Relaxed crystal structures

ScGe3As5 (P4/nmm), relaxed in r2SCAN+rVV10:
{"group": "P4/nmm", "origin": 2, "cell": {"a": 3.817, "c": 24.864}, "sites": [["Sc", "2c", 0.25, 0.25, 0.0554], ["Ge", "2c", 0.25, 0.25, 0.2688], ["Ge", "2c", 0.25, 0.25, 0.6181], ["Ge", "2c", 0.25, 0.25, 0.84], ["As", "2c", 0.25, 0.25, 0.1678], ["As", "2c", 0.25, 0.25, 0.3959], ["As", "2c", 0.25, 0.25, 0.4943], ["As", "2c", 0.25, 0.25, 0.7187], ["As", "2c", 0.25, 0.25, 0.9442]]}

ScGe3As5 (P3m1), relaxed in r2SCAN+rVV10:
{"group": "P3m1", "cell": {"a": 3.952, "c": 15.488}, "sites": [["As", "1c", "2/3", "1/3", 0], ["Ge", "1b", "1/3", "2/3", 0.0685], ["As", "1b", "1/3", "2/3", 0.2206], ["Sc", "1a", 0, 0, 0.311], ["As", "1c", "2/3", "1/3", 0.4041], ["Ge", "1c", "2/3", "1/3", 0.5532], ["As", "1b", "1/3", "2/3", 0.6184], ["Ge", "1b", "1/3", "2/3", 0.7787], ["As", "1a", 0, 0, 0.8445]]}

ScGe2As4 (P-3m1), relaxed in r2SCAN+rVV10:
{"group": "P-3m1", "cell": {"a": 3.798, "c": 13.236}, "sites": [["Sc", "1a", 0, 0, 0], ["As", "2d", "1/3", "2/3", 0.1174], ["Ge", "2d", "1/3", "2/3", 0.2968], ["As", "2d", "2/3", "1/3", 0.3806]]}

ScGe3As5 (C2/m), relaxed in r2SCAN+rVV10:
{"group": "C2/m", "cell": {"a": 18.632, "b": 3.886, "c": 11.583, "beta": 94.14}, "sites": [["Sc", "4i", 0.1802, 0, 0.9184], ["As", "4i", 0.675, 0, 0.0684], ["As", "4i", 0.6912, 0, 0.754], ["As", "4i", 0.0284, 0, 0.9044], ["As", "4i", 0.2065, 0, 0.37], ["As", "4i", 0.066, 0, 0.5084], ["Ge", "4i", 0.6484, 0, 0.2641], ["Ge", "4i", 0.5784, 0, 0.641], ["Ge", "4i", 0.4836, 0, 0.7848]]}

ScGe3As5 (P3m1), relaxed in r2SCAN+rVV10:
{"group": "P3m1", "cell": {"a": 3.816, "c": 32.346}, "sites": [["As", "1c", "2/3", "1/3", 0], ["Ge", "1b", "1/3", "2/3", 0.0339], ["As", "1b", "1/3", "2/3", 0.1069], ["Sc", "1a", 0, 0, 0.1508], ["As", "1c", "2/3", "1/3", 0.2036], ["Sc", "1b", "1/3", "2/3", 0.249], ["As", "1a", 0, 0, 0.3049], ["Ge", "1c", "2/3", "1/3", 0.3448], ["As", "1b", "1/3", "2/3", 0.4088], ["As", "1a", 0, 0, 0.4477], ["As", "1c", "2/3", "1/3", 0.524], ["Ge", "1b", "1/3", "2/3", 0.5579], ["Ge", "1b", "1/3", "2/3", 0.6341], ["As", "1c", "2/3", "1/3", 0.6682], ["As", "1b", "1/3", "2/3", 0.7627], ["Ge", "1a", 0, 0, 0.7969], ["Ge", "1a", 0, 0, 0.8729], ["As", "1b", "1/3", "2/3", 0.9069]]}

ScGe3As5 (P3m1), relaxed in r2SCAN+rVV10:
{"group": "P3m1", "cell": {"a": 3.791, "c": 132.517}, "sites": [["As", "1c", "2/3", "1/3", 0], ["Ge", "1b", "1/3", "2/3", 0.0084], ["As", "1b", "1/3", "2/3", 0.0262], ["Sc", "1a", 0, 0, 0.0378], ["As", "1c", "2/3", "1/3", 0.05], ["Sc", "1b", "1/3", "2/3", 0.0621], ["As", "1a", 0, 0, 0.0741], ["Sc", "1c", "2/3", "1/3", 0.0862], ["As", "1b", "1/3", "2/3", 0.0983], ["Sc", "1a", 0, 0, 0.1103], ["As", "1c", "2/3", "1/3", 0.1224], ["Sc", "1b", "1/3", "2/3", 0.1344], ["As", "1a", 0, 0, 0.1465], ["Sc", "1c", "2/3", "1/3", 0.1584], ["As", "1b", "1/3", "2/3", 0.1705], ["Sc", "1a", 0, 0, 0.1823], ["As", "1c", "2/3", "1/3", 0.1947], ["Sc", "1b", "1/3", "2/3", 0.2059], ["As", "1a", 0, 0, 0.2196], ["Ge", "1c", "2/3", "1/3", 0.2294], ["As", "1b", "1/3", "2/3", 0.245], ["As", "1a", 0, 0, 0.2546], ["As", "1c", "2/3", "1/3", 0.2713], ["As", "1b", "1/3", "2/3", 0.2808], ["As", "1a", 0, 0, 0.2978], ["As", "1c", "2/3", "1/3", 0.3073], ["As", "1b", "1/3", "2/3", 0.3244], ["As", "1a", 0, 0, 0.334], ["As", "1c", "2/3", "1/3", 0.3533], ["Ge", "1b", "1/3", "2/3", 0.3617], ["Ge", "1b", "1/3", "2/3", 0.3802], ["As", "1c", "2/3", "1/3", 0.3886], ["As", "1b", "1/3", "2/3", 0.412], ["Ge", "1a", 0, 0, 0.4204], ["Ge", "1a", 0, 0, 0.439], ["As", "1b", "1/3", "2/3", 0.4474], ["As", "1a", 0, 0, 0.4709], ["Ge", "1c", "2/3", "1/3", 0.4793], ["Ge", "1c", "2/3", "1/3", 0.4979], ["As", "1a", 0, 0, 0.5063], ["As", "1c", "2/3", "1/3", 0.5299], ["Ge", "1b", "1/3", "2/3", 0.5383], ["Ge", "1b", "1/3", "2/3", 0.5568], ["As", "1c", "2/3", "1/3", 0.5652], ["As", "1b", "1/3", "2/3", 0.5888], ["Ge", "1a", 0, 0, 0.5972], ["Ge", "1a", 0, 0, 0.6157], ["As", "1b", "1/3", "2/3", 0.6241], ["As", "1a", 0, 0, 0.6477], ["Ge", "1c", "2/3", "1/3", 0.6561], ["Ge", "1c", "2/3", "1/3", 0.6746], ["As", "1a", 0, 0, 0.683], ["As", "1c", "2/3", "1/3", 0.7066], ["Ge", "1b", "1/3", "2/3", 0.715], ["Ge", "1b", "1/3", "2/3", 0.7335], ["As", "1c", "2/3", "1/3", 0.7419], ["As", "1b", "1/3", "2/3", 0.7655], ["Ge", "1a", 0, 0, 0.7739], ["Ge", "1a", 0, 0, 0.7924], ["As", "1b", "1/3", "2/3", 0.8008], ["As", "1a", 0, 0, 0.8244], ["Ge", "1c", "2/3", "1/3", 0.8328], ["Ge", "1c", "2/3", "1/3", 0.8513], ["As", "1a", 0, 0, 0.8597], ["As", "1c", "2/3", "1/3", 0.8832], ["Ge", "1b", "1/3", "2/3", 0.8916], ["Ge", "1b", "1/3", "2/3", 0.9101], ["As", "1c", "2/3", "1/3", 0.9185], ["As", "1b", "1/3", "2/3", 0.9419], ["Ge", "1a", 0, 0, 0.9503], ["Ge", "1a", 0, 0, 0.9688], ["As", "1b", "1/3", "2/3", 0.9772]]}

Sc4Ge2As9 (P-3m1), relaxed in r2SCAN+rVV10:
{"group": "P-3m1", "cell": {"a": 3.853, "c": 24.017}, "sites": [["As", "1a", 0, 0, 0], ["Sc", "2d", "1/3", "2/3", 0.0641], ["As", "2d", "2/3", "1/3", 0.1313], ["Sc", "2c", 0, 0, 0.1925], ["As", "2d", "1/3", "2/3", 0.2668], ["Ge", "2d", "2/3", "1/3", 0.3204], ["As", "2c", 0, 0, 0.4045], ["As", "2d", "1/3", "2/3", 0.4558]]}

ScGe3As5 (P21/m), relaxed in r2SCAN+rVV10:
{"group": "P2_1/m", "cell": {"a": 8.913, "b": 3.848, "c": 13.378, "beta": 107.07}, "sites": [["Sc", "2e", 0.1582, 0.25, 0.0971], ["As", "2e", 0.1743, 0.75, 0.9679], ["As", "2e", 0.1182, 0.75, 0.2315], ["As", "2e", 0.5006, 0.25, 0.2305], ["As", "2e", 0.1024, 0.25, 0.7014], ["As", "2e", 0.2239, 0.25, 0.4938], ["Ge", "2e", 0.2354, 0.75, 0.8053], ["Ge", "2e", 0.3005, 0.75, 0.4028], ["Ge", "2e", 0.542, 0.75, 0.3536]]}

ScGe3As5 (P3m1), relaxed in r2SCAN+rVV10:
{"group": "P3m1", "cell": {"a": 3.801, "c": 129.946}, "sites": [["As", "1c", "2/3", "1/3", 0], ["Ge", "1b", "1/3", "2/3", 0.0085], ["As", "1b", "1/3", "2/3", 0.0266], ["Sc", "1a", 0, 0, 0.0384], ["As", "1c", "2/3", "1/3", 0.0508], ["Sc", "1b", "1/3", "2/3", 0.0631], ["As", "1a", 0, 0, 0.0754], ["Sc", "1c", "2/3", "1/3", 0.0877], ["As", "1b", "1/3", "2/3", 0.0999], ["Sc", "1a", 0, 0, 0.1122], ["As", "1c", "2/3", "1/3", 0.1244], ["Sc", "1b", "1/3", "2/3", 0.1367], ["As", "1a", 0, 0, 0.149], ["Sc", "1c", "2/3", "1/3", 0.1611], ["As", "1b", "1/3", "2/3", 0.1735], ["Sc", "1a", 0, 0, 0.1854], ["As", "1c", "2/3", "1/3", 0.198], ["Sc", "1b", "1/3", "2/3", 0.2095], ["As", "1a", 0, 0, 0.2234], ["Ge", "1c", "2/3", "1/3", 0.2334], ["As", "1b", "1/3", "2/3", 0.2492], ["As", "1a", 0, 0, 0.2589], ["As", "1c", "2/3", "1/3", 0.2759], ["As", "1b", "1/3", "2/3", 0.2856], ["As", "1a", 0, 0, 0.3029], ["As", "1c", "2/3", "1/3", 0.3126], ["As", "1b", "1/3", "2/3", 0.3299], ["As", "1a", 0, 0, 0.3397], ["As", "1c", "2/3", "1/3", 0.3593], ["Ge", "1b", "1/3", "2/3", 0.3677], ["Ge", "1b", "1/3", "2/3", 0.3867], ["As", "1c", "2/3", "1/3", 0.3952], ["As", "1a", 0, 0, 0.4176], ["Ge", "1b", "1/3", "2/3", 0.4261], ["Ge", "1b", "1/3", "2/3", 0.445], ["As", "1a", 0, 0, 0.4535], ["As", "1c", "2/3", "1/3", 0.4761], ["Ge", "1b", "1/3", "2/3", 0.4846], ["Ge", "1b", "1/3", "2/3", 0.5035], ["As", "1c", "2/3", "1/3", 0.512], ["As", "1a", 0, 0, 0.5345], ["Ge", "1b", "1/3", "2/3", 0.543], ["Ge", "1b", "1/3", "2/3", 0.5619], ["As", "1a", 0, 0, 0.5704], ["As", "1c", "2/3", "1/3", 0.5928], ["Ge", "1b", "1/3", "2/3", 0.6013], ["Ge", "1b", "1/3", "2/3", 0.6202], ["As", "1c", "2/3", "1/3", 0.6287], ["As", "1a", 0, 0, 0.6512], ["Ge", "1b", "1/3", "2/3", 0.6597], ["Ge", "1b", "1/3", "2/3", 0.6786], ["As", "1a", 0, 0, 0.6871], ["As", "1c", "2/3", "1/3", 0.7095], ["Ge", "1b", "1/3", "2/3", 0.718], ["Ge", "1b", "1/3", "2/3", 0.7369], ["As", "1c", "2/3", "1/3", 0.7455], ["As", "1a", 0, 0, 0.7679], ["Ge", "1b", "1/3", "2/3", 0.7764], ["Ge", "1b", "1/3", "2/3", 0.7953], ["As", "1a", 0, 0, 0.8038], ["As", "1c", "2/3", "1/3", 0.8263], ["Ge", "1b", "1/3", "2/3", 0.8348], ["Ge", "1b", "1/3", "2/3", 0.8537], ["As", "1c", "2/3", "1/3", 0.8622], ["As", "1a", 0, 0, 0.8846], ["Ge", "1b", "1/3", "2/3", 0.8931], ["Ge", "1b", "1/3", "2/3", 0.912], ["As", "1a", 0, 0, 0.9205], ["As", "1c", "2/3", "1/3", 0.9426], ["Ge", "1b", "1/3", "2/3", 0.951], ["Ge", "1b", "1/3", "2/3", 0.9698], ["As", "1a", 0, 0, 0.9782]]}

Ge3As4 (P4/nmm), relaxed in r2SCAN+rVV10:
{"group": "P4/nmm", "origin": 2, "cell": {"a": 3.808, "c": 19.146}, "sites": [["As", "2c", 0.25, 0.25, 0.0716], ["Ge", "2c", 0.25, 0.25, 0.2044], ["As", "2c", 0.25, 0.25, 0.3657], ["As", "2c", 0.25, 0.25, 0.4934], ["Ge", "2c", 0.25, 0.25, 0.6502], ["As", "2c", 0.25, 0.25, 0.7821], ["Ge", "2c", 0.25, 0.25, 0.9327]]}

ScGe3As5 (R3m), relaxed in r2SCAN+rVV10:
{"group": "R3m", "cell": {"a": 3.807, "c": 97.829}, "sites": [["Sc", "3a", 0, 0, 0], ["Sc", "3a", 0, 0, 0.3011], ["Ge", "3a", 0, 0, 0.0324], ["Ge", "3a", 0, 0, 0.1072], ["Ge", "3a", 0, 0, 0.1322], ["Ge", "3a", 0, 0, 0.8522], ["Ge", "3a", 0, 0, 0.8774], ["Ge", "3a", 0, 0, 0.929], ["As", "3a", 0, 0, 0.1743], ["As", "3a", 0, 0, 0.2219], ["As", "3a", 0, 0, 0.3522], ["As", "3a", 0, 0, 0.4], ["As", "3a", 0, 0, 0.4768], ["As", "3a", 0, 0, 0.5845], ["As", "3a", 0, 0, 0.6518], ["As", "3a", 0, 0, 0.7202], ["As", "3a", 0, 0, 0.7626], ["As", "3a", 0, 0, 0.9531]]}
